Relaxed point defects in BiAlB2O6 (R-3c)

Each is one defect in a periodic cell, named by the atoms that it adds and removes. Nearby atoms may have rearranged, and its site needn't be the most stable one. Unless it was free, the lattice is the bulk crystal's, which may come from another functional.

One O vacancy (Al14B28Bi14O83), relaxed in r2SCAN:
139
Lattice="9.5126 8.2382 0 -21.4035 -4.1191 0 7.1345 1.373 10.4248" pbc="T T T"
Al -14.262 0.016 0.011
Al -4.766 -0.001 0.026
Al -0.01 0.049 0.017
Al -7.151 4.139 0.006
O -16.191 -2.628 1.136
B -11.889 -1.378 1.064
B -16.672 -1.345 1.066
O -13.248 -1.162 1.125
O -8.518 -1.162 1.061
O -6.266 -0.393 1.136
O -15.805 -0.28 1.107
O -11.037 -0.309 1.08
O -1.497 -0.289 1.13
O -13.77 1.472 1.137
O -9.06 1.482 1.124
B -9.524 2.776 1.079
B -4.8 2.756 1.076
O -1.457 2.945 1.079
O -10.873 3.036 1.15
O -6.15 2.981 1.13
O 3.364 2.996 1.084
O -8.65 3.831 1.117
O -3.936 3.825 1.088
O 2.75 5.502 1.131
O -1.897 5.566 1.087
B 2.332 6.825 1.055
B 7.152 6.876 1.089
O 5.798 7.107 1.15
O -4.316 1.469 1.151
O 0.481 1.632 1.165
B -0.102 2.868 1.212
Bi 0.035 5.234 2.395
Bi -7.159 1.339 2.632
Bi -11.852 1.353 2.621
Bi -2.415 1.352 2.625
Bi 2.37 1.382 2.629
Bi -4.756 5.484 2.602
Bi 4.75 5.503 2.639
O -16.144 -2.852 4.106
O -13.397 -1.066 4.079
O -8.599 -1.033 4.149
O -10.851 -0.218 4.093
O -6.094 -0.23 4.108
O -1.352 -0.227 4.105
B -14.254 0.002 4.132
B -9.485 -0.02 4.138
O -9.026 1.297 4.068
O -4.254 1.263 4.125
O 0.505 1.26 4.107
O -6.277 3.031 4.092
O -1.501 3.03 4.081
O 3.282 3.043 4.082
O -8.491 3.903 4.104
O -3.735 3.854 4.068
O 1.06 3.855 4.12
O 5.789 3.91 4.079
B -7.133 4.107 4.145
B -2.378 4.098 4.124
O -1.908 5.371 4.06
O 2.891 5.384 4.116
O 7.646 5.4 4.098
O 5.637 7.156 4.101
O 10.379 7.156 4.111
B -4.745 -0.016 4.161
B 2.403 4.102 4.159
B 9.516 8.221 4.15
Al -11.868 -1.397 5.168
Al -9.502 2.736 5.214
Al -4.749 2.742 5.214
Al 0.01 2.733 5.209
Al 4.768 2.736 5.216
Al 2.373 6.859 5.21
Al 7.149 6.853 5.223
O -15.128 -1.686 6.33
O -10.384 -1.709 6.316
O -12.365 0.071 6.331
O -2.859 0.081 6.336
B -7.118 1.385 6.306
B -2.371 1.364 6.29
B 2.385 1.362 6.301
O -10.52 1.571 6.323
O -5.765 1.61 6.343
O -1.01 1.573 6.332
O 3.737 1.585 6.335
O -7.997 2.436 6.347
O -3.225 2.437 6.343
O -5.227 4.206 6.327
O -0.483 4.188 6.327
O 4.275 4.196 6.338
B -4.743 5.49 6.273
B 0.003 5.472 6.264
B 4.76 5.48 6.291
B 9.526 5.471 6.286
O -3.391 5.709 6.314
O 1.354 5.71 6.345
O 6.12 5.696 6.337
O 3.896 6.545 6.338
O -7.582 0.092 6.376
O 1.509 2.416 6.358
O 8.659 6.541 6.351
O 11.406 8.314 6.353
Bi -9.484 -0.039 7.747
Bi -4.762 0.004 7.82
Bi 0.002 0.018 7.794
Bi -7.105 4.14 7.835
Bi -2.376 4.136 7.815
Bi 2.36 4.123 7.826
Bi 7.135 4.113 7.813
O 11.084 5.83 9.222
O -12.786 -2.38 9.331
O -10.55 -1.577 9.305
O -7.63 -0.064 9.314
O -2.855 -0.093 9.266
O -5.622 1.701 9.307
O -0.877 1.702 9.291
O 3.879 1.687 9.324
O -3.399 2.543 9.297
O 1.348 2.536 9.334
O 6.094 2.539 9.304
O -8.115 2.576 9.316
O -0.489 4.047 9.296
O 4.241 4.034 9.281
O -5.234 4.052 9.317
O 9.03 4.073 9.328
O 1.486 5.829 9.302
O 6.249 5.798 9.293
O 8.479 6.617 9.334
O 3.712 6.655 9.285
B 7.124 6.856 9.342
B 11.939 6.903 9.324
O 11.413 8.165 9.314
B -11.895 -1.34 9.373
B -7.154 -1.349 9.351
B -4.753 2.764 9.357
B -0.007 2.761 9.357
B 4.739 2.755 9.355
Al 9.65 5.525 10.287
Al -2.387 1.381 10.413
Al 4.707 5.494 10.393
